Relaxed crystal structures

Zn4OTe3 (P-43m), relaxed in r2SCAN:
{"group": "P-43m", "cell": {"a": 5.724}, "sites": [["Zn", "4e", 0.2098, 0.2098, 0.2098], ["O", "1a", 0, 0, 0], ["Te", "3c", 0, 0.5, 0.5]]}
